Relaxed structures: Mg0.3125Zn0.6875O/ZnO on ZnO(0001)

Each layer is strained to the substrate's lattice, and an alloy is one quasirandom cell.

A superlattice of the two layers (Mg7O48Zn41), relaxed in r2SCAN:
96
Lattice="6.456 0 0 -3.228 5.5911 0 0 0 31.2088" pbc="T T T"
O -0.018 1.85 0.676
O 3.231 1.852 0.666
O -1.619 4.651 0.668
O 1.608 4.664 0.666
Zn 1.611 0.931 1.287
Mg 4.83 0.923 1.279
Zn 0.003 3.719 1.29
Zn 3.214 3.716 1.288
O 4.865 0.937 3.237
O 1.609 0.936 3.266
O 0.01 3.71 3.268
O 3.232 3.725 3.266
Zn 3.243 1.847 3.875
Mg 0.004 1.858 3.886
Zn -1.599 4.66 3.881
Zn 1.614 4.672 3.886
O 0.009 1.859 5.843
O 3.24 1.858 5.852
O -1.602 4.657 5.86
O 1.623 4.661 5.864
Zn 1.626 0.934 6.488
Zn 4.853 0.937 6.498
Zn 0.01 3.718 6.491
Zn 3.239 3.719 6.481
O 1.603 0.924 8.458
O 4.859 0.926 8.471
O 0.003 3.726 8.46
O 3.232 3.742 8.454
Mg 1.609 4.65 9.045
Mg -1.603 4.654 9.049
Mg 0.007 1.875 9.056
Zn 3.224 1.869 9.057
O -0.024 1.86 11.018
O 3.228 1.864 11.037
O -1.617 4.662 11.01
O 1.607 4.681 11.006
Zn 3.212 3.738 11.648
Zn 1.6 0.939 11.65
Mg 4.831 0.933 11.653
Zn 0.006 3.731 11.651
O 1.605 0.947 13.628
O 4.863 0.949 13.609
O 0.007 3.721 13.627
O 3.229 3.736 13.625
Zn 3.238 1.859 14.24
Zn -1.602 4.67 14.238
Zn 1.61 4.681 14.249
Mg 0.003 1.871 14.254
O 0.002 1.87 16.212
O 3.231 1.867 16.223
O -1.61 4.666 16.222
O 1.615 4.668 16.228
Zn 1.614 0.939 16.858
Zn 4.848 0.942 16.863
Zn 0.002 3.729 16.861
Zn 3.232 3.732 16.85
O 1.614 0.935 18.836
O 4.843 0.936 18.839
O 0.001 3.731 18.838
O 3.229 3.731 18.831
Zn 0.001 1.867 19.471
Zn 3.228 1.868 19.468
Zn -1.615 4.662 19.468
Zn 1.616 4.662 19.468
O -0.002 1.865 21.448
O 3.226 1.865 21.446
O -1.616 4.66 21.446
O 1.612 4.66 21.446
Zn 1.612 0.933 22.08
Zn 4.84 0.933 22.079
Zn -0.002 3.729 22.079
Zn 3.226 3.728 22.08
O 1.61 0.931 24.057
O 4.838 0.931 24.056
O -0.004 3.726 24.057
O 3.224 3.726 24.057
Zn -0.005 1.862 24.687
Zn 3.224 1.862 24.688
Zn -1.618 4.658 24.687
Zn 1.61 4.658 24.688
O -0.007 1.859 26.664
O 3.223 1.859 26.665
O -1.62 4.656 26.663
O 1.608 4.657 26.665
Zn 1.607 0.928 27.293
Zn 4.836 0.928 27.299
Zn -0.006 3.723 27.292
Zn 3.222 3.724 27.291
O 1.606 0.926 29.269
O 4.835 0.927 29.279
O -0.008 3.721 29.268
O 3.222 3.722 29.267
Zn -0.002 1.861 29.905
Zn 3.215 1.861 29.898
Zn 1.607 4.647 29.899
Zn -1.62 4.653 29.9
